Relaxed structures: P63/mmc Pt2Si3(0001) on R-3m SrZrN2(10-14)

7 cells of Pt2Si3(0001) on 4 of SrZrN2(10-14), with [1-100] along [1-210]; the film is strained by +3.6% and −0.3% in the plane and −1.0% along its normal. The learned potential PET-MAD placed the film on the substrate, for up to three pairs of terminations. DFT then relaxed up to 6 Å on each side of the interface, with the rest of the substrate held and the rest of the film rigid, and the same atoms of each slab alone.

The strained slab of P63/mmc Pt2Si3(0001) alone (28 Pt and 42 Si atoms), relaxed in r2SCAN+rVV10:
70
Lattice="-6.7395 0 0 -3.3697 -14.1523 0 0 0 23.04" pbc="T T F"
Si -8.539 -13.578 6.673
Si -5.169 -11.556 6.673
Si -8.539 -9.534 6.673
Si -5.169 -7.513 6.673
Si -1.799 -5.491 6.673
Si -5.169 -3.469 6.673
Si -1.799 -1.447 6.673
Pt -6.259 -13.574 7.404
Pt -2.89 -11.552 7.404
Pt -6.259 -9.531 7.404
Pt -2.889 -7.509 7.404
Pt -6.259 -5.487 7.404
Pt -2.889 -3.465 7.404
Pt -6.259 -1.444 7.404
Si -3.975 -13.577 8.298
Si -7.345 -11.555 8.298
Si -3.975 -9.533 8.298
Si -7.345 -7.512 8.298
Si -3.975 -5.49 8.298
Si -7.345 -3.468 8.298
Si -3.975 -1.446 8.298
Si -6.232 -13.649 9.907
Si -2.862 -11.627 9.907
Si -6.232 -9.605 9.907
Si -2.862 -7.584 9.907
Si -6.232 -5.562 9.907
Si -2.862 -3.54 9.907
Si -6.232 -1.518 9.907
Pt -3.933 -13.682 10.676
Pt -7.303 -11.66 10.676
Pt -3.934 -9.639 10.676
Pt -7.303 -7.617 10.676
Pt -3.933 -5.595 10.676
Pt -7.303 -3.573 10.676
Pt -3.933 -1.552 10.676
Si -8.651 -13.157 12.193
Si -5.281 -11.135 12.193
Si -8.651 -9.113 12.193
Si -5.281 -7.091 12.193
Si -1.911 -5.069 12.193
Si -5.281 -3.048 12.193
Si -1.911 -1.026 12.193
Pt -4.222 -13.06 13.361
Pt -7.592 -11.039 13.361
Pt -4.222 -9.017 13.361
Pt -7.592 -6.995 13.361
Pt -4.222 -4.973 13.361
Pt -0.853 -2.951 13.361
Pt -4.222 -0.93 13.361
Si -6.501 -13.082 14.062
Si -3.132 -11.06 14.062
Si -6.501 -9.038 14.062
Si -3.132 -7.016 14.062
Si -6.501 -4.995 14.062
Si -3.132 -2.973 14.062
Si -6.501 -0.951 14.062
Si -4.192 -13.168 15.851
Si -7.562 -11.146 15.851
Si -4.192 -9.124 15.851
Si -7.562 -7.102 15.851
Si -4.192 -5.081 15.851
Si -0.822 -3.059 15.851
Si -4.192 -1.037 15.851
Pt -6.479 -13.171 16.381
Pt -3.109 -11.149 16.381
Pt -6.479 -9.127 16.381
Pt -3.109 -7.105 16.381
Pt -6.479 -5.083 16.381
Pt -3.109 -3.062 16.381
Pt -6.479 -1.04 16.381
